Relaxed surfaces of B4AsP3 (P3m1)

Miller indices refer to the conventional cell with roughly a = 3.2 Å, c = 21.4 Å. A slab's termination, or an adsorbate's site, needn't be the most stable one. Unless it was free, the lattice is the bulk crystal's, which may come from another functional.

A (10-10) slab (8 As, 32 B and 24 P atoms), relaxed in r2SCAN+rVV10 with the first 32 atoms held:
64
Lattice="3.2311 0 0 0 21.4417 0 0 0 23.2073" pbc="T T F"
As 0 2.074 9.738
B 0 5.611 9.738
P 0 7.574 9.738
B 0 10.874 9.738
P 0 12.856 9.738
B 0 16.157 9.738
P 0 18.14 9.738
B 0 21.428 9.738
B 1.616 2.803 10.671
As 1.616 4.869 10.671
B 1.616 8.233 10.671
P 1.616 10.214 10.671
B 1.616 13.515 10.671
P 1.616 15.498 10.671
B 1.616 18.799 10.671
P 1.616 20.784 10.671
As 1.616 2.074 12.536
B 1.616 5.611 12.536
P 1.616 7.574 12.536
B 1.616 10.874 12.536
P 1.616 12.856 12.536
B 1.616 16.157 12.536
P 1.616 18.14 12.536
B 1.616 21.428 12.536
B 0 2.803 13.469
As 0 4.869 13.469
B 0 8.233 13.469
P 0 10.214 13.469
B 0 13.515 13.469
P 0 15.498 13.469
B 0 18.799 13.469
P 0 20.784 13.469
As 1.616 2.034 6.759
P 1.616 7.58 6.95
P 1.616 12.832 6.983
P 1.616 18.117 6.985
B 1.616 5.775 7.193
B 1.616 0.165 7.292
B 1.616 11.038 7.319
B 1.616 16.323 7.319
As 0 4.809 7.749
B 0 2.741 7.773
P 0 20.754 7.846
B 0 8.221 7.86
P 0 10.179 7.856
B 0 13.504 7.869
P 0 15.461 7.854
B 0 18.791 7.871
B 0 10.859 15.338
B 0 16.142 15.337
B 0 5.568 15.419
P 0 7.521 15.367
P 0 12.816 15.353
P 0 18.098 15.352
B 0 21.417 15.354
As 0 2.052 15.455
B 1.616 8.392 15.892
B 1.616 13.676 15.889
B 1.616 18.955 15.891
B 1.616 3.007 16.034
P 1.616 10.186 16.223
P 1.616 15.469 16.224
P 1.616 20.747 16.233
As 1.616 4.9 16.47

A (11-20) slab (14 As, 56 B and 42 P atoms), relaxed in r2SCAN+rVV10:
112
Lattice="5.5964 0 0 0 21.4417 0 0 0 23.5732" pbc="T T F"
As 4.583 1.988 6.64
As 1.008 4.833 6.609
P 4.657 7.564 6.899
P 0.941 20.706 6.941
P 0.955 10.193 6.96
P 4.648 12.813 6.976
P 0.949 15.446 6.978
P 4.646 18.077 6.965
B 0.691 2.92 7.078
B 4.906 5.736 7.122
B 4.875 0.119 7.262
B 0.722 8.385 7.298
B 4.878 11.005 7.334
B 0.722 13.638 7.343
B 4.876 16.273 7.34
B 0.714 18.905 7.333
As 1.871 2.062 8.443
B 3.757 2.784 8.408
As 3.722 4.834 8.433
B 1.838 5.577 8.417
P 1.887 7.527 8.536
B 1.864 21.436 8.543
B 3.731 8.212 8.552
P 3.707 10.174 8.584
B 1.875 10.866 8.588
P 1.894 12.823 8.599
B 3.726 13.508 8.595
P 3.705 15.464 8.6
B 1.874 16.152 8.593
P 1.894 18.11 8.593
B 3.728 18.803 8.576
P 3.708 20.769 8.558
As 4.657 2.077 10.111
B 0.943 2.795 10.128
As 0.936 4.849 10.108
B 4.649 5.579 10.131
B 4.669 -0.002 10.175
P 4.658 7.539 10.163
B 0.928 8.201 10.177
P 0.938 10.184 10.183
B 4.675 10.855 10.196
P 4.663 12.836 10.192
B 0.924 13.51 10.202
P 0.936 15.489 10.193
B 4.674 16.162 10.199
P 4.663 18.142 10.186
B 0.927 18.811 10.192
P 0.937 20.794 10.171
As 1.867 2.072 11.787
B 3.748 2.789 11.787
As 3.726 4.845 11.787
B 1.846 5.577 11.787
P 1.867 7.538 11.787
B 3.736 8.193 11.787
P 3.729 10.179 11.787
B 1.865 10.843 11.787
P 1.873 12.831 11.787
B 3.734 13.5 11.787
P 3.726 15.487 11.787
B 1.865 16.155 11.787
P 1.873 18.141 11.787
B 3.736 18.805 11.787
P 3.726 20.792 11.787
B 1.859 21.432 11.787
B 4.669 -0.002 13.398
B 0.943 2.795 13.445
B 4.649 5.579 13.442
P 4.658 7.539 13.41
B 0.928 8.201 13.396
P 0.938 10.184 13.39
B 4.675 10.855 13.377
P 4.663 12.836 13.381
B 0.924 13.51 13.372
P 0.936 15.489 13.38
B 4.674 16.162 13.374
P 4.663 18.142 13.387
B 0.927 18.811 13.381
P 0.937 20.794 13.402
As 4.657 2.077 13.463
As 0.936 4.849 13.466
P 1.887 7.527 15.037
B 3.731 8.212 15.021
P 3.707 10.174 14.989
B 1.875 10.866 14.985
P 1.894 12.823 14.974
B 3.726 13.508 14.978
P 3.705 15.464 14.973
B 1.874 16.152 14.98
P 1.894 18.11 14.981
B 3.728 18.803 14.997
P 3.708 20.769 15.015
B 1.864 21.436 15.031
As 1.871 2.062 15.131
As 3.722 4.834 15.14
B 3.757 2.784 15.165
B 1.838 5.577 15.156
B 4.878 11.005 16.239
B 0.722 13.638 16.23
B 4.876 16.273 16.233
B 0.714 18.905 16.241
B 4.875 0.119 16.312
B 0.722 8.385 16.275
B 0.691 2.92 16.496
B 4.906 5.736 16.452
P 0.955 10.193 16.613
P 4.648 12.813 16.597
P 0.949 15.446 16.596
P 4.646 18.077 16.609
P 0.941 20.706 16.632
P 4.657 7.564 16.674
As 4.583 1.988 16.933
As 1.008 4.833 16.964

A (10-11) slab (8 As, 32 B and 24 P atoms), relaxed in r2SCAN+rVV10 with the first 25 atoms held:
64
Lattice="3.2311 0 0 1.6155 21.6235 0 0 0 25.5501" pbc="T T F"
B 1.616 2.176 10.734
B 3.231 10.299 10.853
As 1.616 4.225 11.001
P 3.231 12.265 11.11
B 1.616 7.56 11.437
B 3.231 15.538 11.537
P 1.616 9.525 11.693
P 3.231 17.504 11.794
B 1.616 12.798 12.12
B 3.231 20.765 12.219
P 1.616 14.764 12.377
As 1.616 1.212 12.489
B 1.616 18.037 12.804
B 1.616 4.719 12.947
P 1.616 20.006 13.061
P 1.616 6.665 13.201
B 3.231 1.814 13.509
B 1.616 9.937 13.628
As 3.231 3.863 13.776
P 1.616 11.903 13.885
B 3.231 7.198 14.211
B 1.616 15.176 14.312
P 3.231 9.163 14.468
P 1.616 17.142 14.568
B 3.231 12.436 14.895
As 1.616 1.471 7.149
B 1.616 5.575 7.656
P 1.616 7.397 7.656
B 3.231 2.499 7.759
As 3.231 4.534 8.057
P 1.616 12.598 8.376
B 1.616 10.776 8.476
B 3.231 7.912 8.645
P 3.231 9.854 8.897
P 1.616 17.837 9.067
B 1.616 16.015 9.159
B 3.231 13.151 9.341
P 3.231 15.095 9.577
As 3.231 1.573 9.668
B 1.616 21.19 9.721
B 3.231 18.391 10.028
B 3.231 5.074 10.13
P 3.231 20.343 10.234
P 3.231 7.017 10.419
B 1.616 20.409 14.985
P 3.231 14.404 15.141
As 3.231 0.822 15.375
B 3.231 17.688 15.539
B 3.231 4.297 15.806
P 3.231 19.655 15.792
P 3.231 6.245 16.006
B 1.616 1.645 16.122
B 3.231 9.569 16.406
B 1.616 7.043 16.639
P 3.231 11.513 16.679
As 1.616 3.49 16.754
B 3.231 14.828 17.078
P 1.616 8.783 17.193
B 1.616 12.304 17.318
P 3.231 16.781 17.347
B 3.231 19.759 17.693
P 1.616 14.046 17.877
B 1.616 17.586 18.019
P 1.616 19.367 18.636

A (11-21) slab (14 As, 56 B and 42 P atoms), relaxed in r2SCAN+rVV10 with the first 42 atoms held:
112
Lattice="5.5964 0 0 2.7982 21.5024 0 0 0 25.0016" pbc="T T F"
B 6.529 7.845 10.415
P 6.529 9.821 10.564
B 4.664 10.479 10.613
P 4.664 12.455 10.762
B 6.529 13.113 10.812
P 6.529 15.09 10.961
B 4.664 15.747 11.01
P 4.664 17.724 11.159
B 6.529 18.381 11.209
P 6.529 20.361 11.358
B 4.664 21.003 11.406
As 1.865 1.583 11.563
B 3.731 2.31 11.618
As 3.731 4.37 11.773
B 1.865 5.11 11.829
P 1.865 7.067 11.976
B 3.731 7.724 12.026
P 3.731 9.7 12.175
B 1.865 10.357 12.224
P 1.865 12.334 12.373
B 3.731 12.992 12.423
P 3.731 14.968 12.571
B 7.462 15.626 12.621
P 7.462 17.603 12.77
B 3.731 18.26 12.819
P 3.731 20.24 12.969
B 7.462 20.882 13.017
As 4.664 1.461 13.174
B 0.933 2.188 13.229
As 0.933 4.248 13.384
B 4.664 4.989 13.44
P 4.664 6.945 13.587
B 6.529 7.603 13.637
P 6.529 9.579 13.785
B 4.664 10.236 13.835
P 4.664 12.213 13.984
B 6.529 12.87 14.034
P 6.529 14.847 14.182
B 4.664 15.504 14.232
P 4.664 17.481 14.381
B 6.529 18.139 14.43
P 6.529 20.118 14.58
As 1.062 4.731 6.589
P 4.651 7.397 7.103
B 5.006 5.556 7.226
P 6.537 10.044 7.34
B 6.302 8.216 7.554
P 4.647 12.661 7.554
B 4.869 10.831 7.774
P 6.541 15.288 7.751
P 4.647 17.919 7.942
B 6.316 13.457 7.979
As 1.777 1.803 8.084
P 6.531 20.553 8.126
B 4.874 16.088 8.177
B 1.823 5.361 8.429
B 6.309 18.72 8.371
As 3.716 4.608 8.468
B 4.864 21.363 8.518
B 3.524 2.607 8.554
P 1.874 7.293 8.732
B 3.725 7.948 8.794
P 3.7 9.909 8.958
B 1.868 10.599 9.014
P 1.896 12.549 9.167
B 3.724 13.236 9.217
P 3.699 15.184 9.367
B 7.466 15.872 9.413
P 7.492 17.823 9.562
B 3.729 18.511 9.606
P 3.703 20.474 9.742
B 7.454 21.129 9.79
As 4.678 1.691 9.877
B 0.962 2.449 9.926
As 0.946 4.5 10.092
B 4.664 5.233 10.19
P 4.659 7.186 10.362
B 4.678 20.775 14.618
As 1.816 1.349 14.894
B 3.724 2.053 14.863
As 3.732 4.095 15.07
B 1.827 4.824 15.159
P 1.885 6.781 15.204
B 3.728 7.467 15.246
P 3.701 9.426 15.379
B 1.873 10.121 15.43
P 1.898 12.07 15.574
B 3.726 12.758 15.628
P 3.702 14.708 15.775
B 7.472 15.401 15.828
P 7.499 17.358 15.98
B 3.744 18.049 16.042
P 3.762 20.019 16.178
B 7.527 20.617 16.203
B 4.949 4.878 16.439
As 4.564 1.154 16.479
B 6.315 7.537 16.507
B 0.904 1.971 16.739
B 4.877 10.158 16.687
P 4.657 6.677 16.827
B 6.319 12.792 16.885
As 1.065 4.041 16.996
P 6.547 9.312 16.994
B 4.877 15.428 17.091
P 4.652 11.934 17.182
B 6.326 18.057 17.312
P 6.543 14.567 17.379
B 2.808 0.928 17.489
B 4.924 20.846 17.509
P 4.66 17.202 17.587
P 6.544 19.843 17.725
As 1.366 1.048 18.701
